Relaxed structures: Fd-3m LuIr2(110) on R-3c LaAlO3(11-20)

1 cell of LuIr2(110) on 1 of LaAlO3(11-20), with [1-10] along [1-10-1]; the film is strained by +1.8% and +1.5% in the plane and −1.2% along its normal. The learned potential PET-MAD placed the film on the substrate, for up to three pairs of terminations. DFT then relaxed up to 6 Å on each side of the interface, with the rest of the substrate held and the rest of the film rigid, and the same atoms of each slab alone.

The interface (14 Al, 20 Ir, 14 La, 10 Lu and 42 O atoms), relaxed in r2SCAN+rVV10:
100
Lattice="5.3394 0 0 -0.0204 7.5582 0 0 0 44.8" pbc="T T F"
O 3.661 0.018 7.001
O 1.663 3.761 6.997
O -0.013 5.671 7.904
La 2.653 5.672 7.924
O -0.005 1.888 8.029
La 2.662 1.891 7.965
Al 0.2 3.797 8.09
Al 5.107 7.542 8.092
O 3.891 3.825 9.101
O 1.415 7.513 9.11
O 1.177 3.83 9.6
O 4.129 7.504 9.601
O 2.667 1.89 10.584
Al 2.667 0.007 10.688
La -0.005 1.89 10.691
Al 2.662 3.771 10.687
La -0.015 5.671 10.711
O 2.654 5.668 10.779
O 1.22 0.08 11.904
O 4.11 3.7 11.902
O 3.873 0.086 12.169
O 1.455 3.691 12.17
O -0.015 5.669 13.215
Al 0 0 13.365
La 2.665 1.89 13.365
Al -0.01 3.779 13.365
La 2.654 5.669 13.365
O -0.005 1.89 13.516
O 3.919 3.885 14.627
O 1.39 7.452 14.627
O 1.249 3.885 14.778
O 4.06 7.452 14.778
O 2.665 1.89 15.889
Al 2.67 0 16.04
La -0.005 1.89 16.04
Al 2.659 3.779 16.04
La -0.015 5.669 16.04
O 2.654 5.669 16.19
O 1.26 0.106 17.302
O 4.07 3.673 17.302
O 3.929 0.106 17.452
O 1.4 3.673 17.452
O -0.015 5.669 18.564
Al 0 0 18.715
La 2.665 1.89 18.715
Al -0.01 3.779 18.715
La 2.654 5.669 18.715
O -0.005 1.89 18.865
O 3.908 3.876 19.964
O 1.409 7.444 19.954
O 1.235 3.884 20.149
O 4.081 7.474 20.165
O 2.641 1.889 21.227
Al 2.659 0.019 21.403
La 5.331 1.883 21.408
Al 2.66 3.76 21.388
La -0.013 5.674 21.352
O 2.68 5.67 21.512
O 1.223 0.078 22.595
O 4.054 3.65 22.631
O 3.855 0.139 22.917
O 1.431 3.693 22.869
O 5.267 5.68 23.81
Al 0.048 -0.001 24.015
Al 5.275 3.793 23.979
La 2.667 5.644 24.001
O 0.033 1.875 24.153
La 2.65 1.915 24.281
O 3.969 3.909 25.341
O 1.437 7.3 25.263
Ir 0.568 3.551 26.474
Ir 3.276 7.448 26.493
Lu 0.655 6.588 27.149
Lu 3.326 4.394 27.331
Ir 4.725 1.623 27.826
Ir 2.044 1.836 27.788
Ir 0.666 3.67 29.041
Ir 3.281 7.342 29.034
Lu 0.652 0.73 30.189
Lu 3.323 2.669 30.213
Ir 1.902 5.532 30.27
Ir 4.571 5.458 30.294
Ir 0.608 3.572 31.595
Ir 3.294 7.398 31.6
Ir 1.956 1.709 32.848
Lu 3.286 4.554 32.849
Lu 0.612 6.425 32.85
Ir 4.631 1.71 32.85
Ir 0.622 3.606 34.174
Ir 3.28 7.374 34.174
Lu 0.63 0.804 35.335
Lu 3.298 2.611 35.335
Ir 1.955 5.486 35.39
Ir 4.625 5.493 35.389
Ir 0.617 3.705 36.87
Ir 3.284 7.273 36.869
Ir 1.964 1.712 37.722
Ir 4.637 1.705 37.727
Lu 3.287 4.426 37.84
Lu 0.619 6.553 37.839

The strained slab of Fd-3m LuIr2(110) alone (20 Ir and 10 Lu atoms), relaxed in r2SCAN+rVV10:
30
Lattice="5.3394 0 0 -0.0204 7.5582 0 0 0 25.6" pbc="T T F"
Ir 0.624 3.786 7.16
Ir 3.287 7.195 7.158
Lu 3.292 4.48 8.116
Lu 0.617 6.497 8.117
Ir 1.964 1.71 8.345
Ir 4.633 1.709 8.331
Ir 0.624 3.608 9.645
Ir 3.28 7.363 9.643
Lu 0.628 0.781 10.818
Lu 3.297 2.637 10.818
Ir 1.953 5.486 10.896
Ir 4.621 5.487 10.901
Ir 0.622 3.597 12.224
Ir 3.283 7.385 12.221
Ir 1.959 1.708 13.472
Ir 4.634 1.709 13.474
Lu 3.289 4.552 13.473
Lu 0.615 6.423 13.474
Ir 0.625 3.604 14.798
Ir 3.283 7.372 14.798
Lu 0.633 0.803 15.959
Lu 3.301 2.609 15.959
Ir 1.958 5.484 16.015
Ir 4.628 5.492 16.013
Ir 0.62 3.703 17.494
Ir 3.287 7.272 17.493
Ir 1.967 1.71 18.346
Ir 4.64 1.704 18.351
Lu 3.29 4.425 18.464
Lu 0.622 6.551 18.463

The interface (14 Al, 20 Ir, 14 La, 10 Lu and 42 O atoms), relaxed in r2SCAN+rVV10:
100
Lattice="5.3394 0 0 -0.0204 7.5582 0 0 0 44.8" pbc="T T F"
O 1.657 0.021 6.641
O 1.631 3.772 6.685
O 5.159 5.679 7.488
La 2.603 1.896 7.628
La 2.596 5.682 7.609
O 5.227 1.883 7.655
Al 0.149 7.535 7.732
Al 0.139 3.81 7.755
O 3.912 3.824 8.837
O 3.961 7.517 8.916
O 1.189 3.871 9.226
O 1.243 7.45 9.158
O 2.647 1.891 10.229
Al 2.665 0.006 10.353
La 5.32 1.877 10.356
Al 2.667 3.773 10.352
La 5.282 5.689 10.38
O 2.71 5.666 10.472
O 4.091 3.672 11.595
O 1.333 0.093 11.706
O 3.996 0.099 11.7
O 1.436 3.693 11.815
O -0.015 5.669 12.88
Al 0 0 13.03
La 2.665 1.89 13.03
Al -0.01 3.779 13.03
La 2.654 5.669 13.03
O -0.005 1.89 13.181
O 3.919 3.885 14.292
O 1.39 7.452 14.292
O 1.249 3.885 14.443
O 4.06 7.452 14.443
O 2.665 1.89 15.554
Al 2.67 0 15.705
La -0.005 1.89 15.705
Al 2.659 3.779 15.705
La -0.015 5.669 15.705
O 2.654 5.669 15.855
O 1.26 0.106 16.967
O 4.07 3.673 16.967
O 3.929 0.106 17.117
O 1.4 3.673 17.117
O -0.015 5.669 18.229
Al 0 0 18.38
La 2.665 1.89 18.38
Al -0.01 3.779 18.38
La 2.654 5.669 18.38
O -0.005 1.89 18.53
O 1.427 7.452 19.604
O 3.942 3.907 19.673
O 1.269 3.874 19.788
O 4.09 7.431 19.84
O 2.735 1.884 20.859
La 5.317 1.912 21.016
La -0.013 5.663 21.037
Al 2.663 0.021 21.082
Al 2.663 3.752 21.09
O 2.632 5.665 21.235
O 1.167 0.199 22.194
O 4.052 3.652 22.402
O 1.372 3.552 22.454
O 3.882 0.105 22.628
O 0.059 5.679 23.504
Al 0.093 0.04 23.681
Al 0.051 3.705 23.706
La 2.641 5.677 23.762
La 2.689 1.906 23.976
O 5.181 1.872 24.155
O 1.608 0.011 24.675
O 1.454 3.687 25.122
Ir 4.822 5.283 25.594
Lu 5.332 2.427 26.511
Ir 1.181 7.171 26.752
Lu 2.517 4.428 26.881
Ir 3.827 7.351 26.882
Ir 2.53 1.667 27.921
Ir 5.223 5.451 28.081
Lu 5.199 0.711 29.257
Ir 1.128 3.513 29.344
Ir 3.85 3.484 29.29
Lu 2.5 6.418 29.341
Ir 2.485 1.634 30.578
Ir 5.111 5.458 30.572
Lu 5.159 2.589 31.878
Lu 2.485 4.46 31.878
Ir 1.144 7.304 31.878
Ir 3.809 7.303 31.876
Ir 5.156 5.38 33.129
Ir 2.494 1.638 33.216
Lu 5.167 0.713 34.437
Lu 2.48 6.389 34.43
Ir 1.164 3.521 34.456
Ir 3.814 3.522 34.453
Ir 5.155 5.446 35.66
Ir 2.495 1.738 35.971
Ir 1.139 7.317 36.861
Ir 3.831 7.321 36.86
Lu 5.161 2.601 37.023
Lu 2.489 4.68 37.146
Ir 5.164 5.255 38.163

The strained slab of Fd-3m LuIr2(110) alone (20 Ir and 10 Lu atoms), relaxed in r2SCAN+rVV10:
30
Lattice="5.3394 0 0 -0.0204 7.5582 0 0 0 25.92" pbc="T T F"
Ir 5.242 5.074 6.683
Lu 2.571 4.56 7.712
Lu 5.244 2.509 7.876
Ir 1.221 7.188 7.965
Ir 3.908 7.191 7.97
Ir 2.579 1.579 8.982
Ir 5.238 5.311 9.178
Lu 5.252 0.571 10.386
Ir 1.249 3.426 10.406
Ir 3.896 3.427 10.406
Lu 2.563 6.279 10.395
Ir 2.578 1.507 11.648
Ir 5.235 5.334 11.68
Lu 5.244 2.482 12.975
Lu 2.571 4.353 12.975
Ir 1.229 7.197 12.975
Ir 3.894 7.196 12.973
Ir 5.241 5.272 14.226
Ir 2.58 1.53 14.313
Lu 5.253 0.605 15.534
Lu 2.566 6.281 15.527
Ir 1.249 3.413 15.553
Ir 3.9 3.414 15.55
Ir 5.24 5.338 16.757
Ir 2.581 1.631 17.067
Ir 1.225 7.209 17.958
Ir 3.916 7.213 17.957
Lu 5.246 2.493 18.12
Lu 2.574 4.573 18.243
Ir 5.25 5.147 19.26

The interface (14 Al, 20 Ir, 14 La, 10 Lu and 42 O atoms), relaxed in r2SCAN+rVV10:
100
Lattice="5.3394 0 0 -0.0204 7.5582 0 0 0 44.8" pbc="T T F"
O 1.689 0.021 7.011
O 3.636 3.759 7.013
O -0.015 5.668 7.906
O -0.003 1.89 8.039
La 2.665 1.893 7.996
La 2.654 5.67 7.952
Al 5.11 3.799 8.101
Al 0.199 7.539 8.1
O 1.404 3.832 9.165
O 3.905 7.505 9.161
O 4.12 3.844 9.59
O 1.188 7.489 9.588
O 2.665 1.889 10.598
Al 2.655 0.007 10.715
La 5.334 1.892 10.72
Al 2.674 3.772 10.716
La 5.323 5.67 10.734
O 2.656 5.67 10.821
O 4.045 0.082 12.008
O 1.286 3.697 12.011
O 1.388 0.105 12.118
O 3.943 3.671 12.117
O -0.015 5.669 13.243
Al 0 0 13.393
La 2.665 1.89 13.393
Al -0.01 3.779 13.393
La 2.654 5.669 13.393
O -0.005 1.89 13.544
O 3.919 3.885 14.655
O 1.39 7.452 14.655
O 1.249 3.885 14.806
O 4.06 7.452 14.806
O 2.665 1.89 15.918
Al 2.67 0 16.068
La -0.005 1.89 16.068
Al 2.659 3.779 16.068
La -0.015 5.669 16.068
O 2.654 5.669 16.219
O 1.26 0.106 17.33
O 4.07 3.673 17.33
O 3.929 0.106 17.481
O 1.4 3.673 17.481
O -0.015 5.669 18.593
Al 0 0 18.743
La 2.665 1.89 18.743
Al -0.01 3.779 18.743
La 2.654 5.669 18.743
O -0.005 1.89 18.893
O 1.299 3.883 20.106
O 3.972 3.904 20.061
O 4.008 7.418 20.101
O 1.329 7.467 20.085
O 2.718 1.884 21.218
Al 2.696 0.021 21.443
La 0.003 1.871 21.439
Al 2.657 3.75 21.416
La -0.013 5.675 21.372
O 2.615 5.669 21.569
O 4.048 0.107 22.733
O 1.355 3.565 22.732
O 3.989 3.685 22.803
O 1.401 0.188 22.868
O 0.091 5.663 23.814
Al 0.084 3.8 24.003
La 2.67 5.622 24.033
Al 5.286 7.539 24.093
La 2.695 1.888 24.311
O 5.254 1.892 24.316
O 3.924 7.191 25.344
O 1.408 3.884 25.369
Ir 4.771 3.302 26.428
Ir 2.037 7.398 26.485
Lu 4.678 6.5 27.214
Lu 2.014 4.271 27.362
Ir 3.315 1.706 27.842
Ir 0.63 1.483 27.889
Ir 4.697 3.651 28.943
Ir 2.083 7.208 29.051
Lu 4.727 0.601 30.228
Lu 2.058 2.543 30.239
Ir 0.816 5.285 30.334
Ir 3.447 5.378 30.298
Ir 4.764 3.441 31.589
Ir 2.045 7.266 31.599
Ir 0.743 1.561 32.854
Ir 3.417 1.563 32.855
Lu 2.073 4.406 32.855
Lu 4.739 6.277 32.855
Ir 4.749 3.458 34.179
Ir 2.067 7.226 34.179
Lu 4.757 0.657 35.34
Lu 2.085 2.463 35.34
Ir 0.742 5.338 35.396
Ir 3.411 5.345 35.394
Ir 4.743 3.557 36.875
Ir 2.071 7.126 36.874
Ir 0.751 1.564 37.727
Ir 3.424 1.557 37.732
Lu 2.074 4.278 37.845
Lu 4.745 6.405 37.844
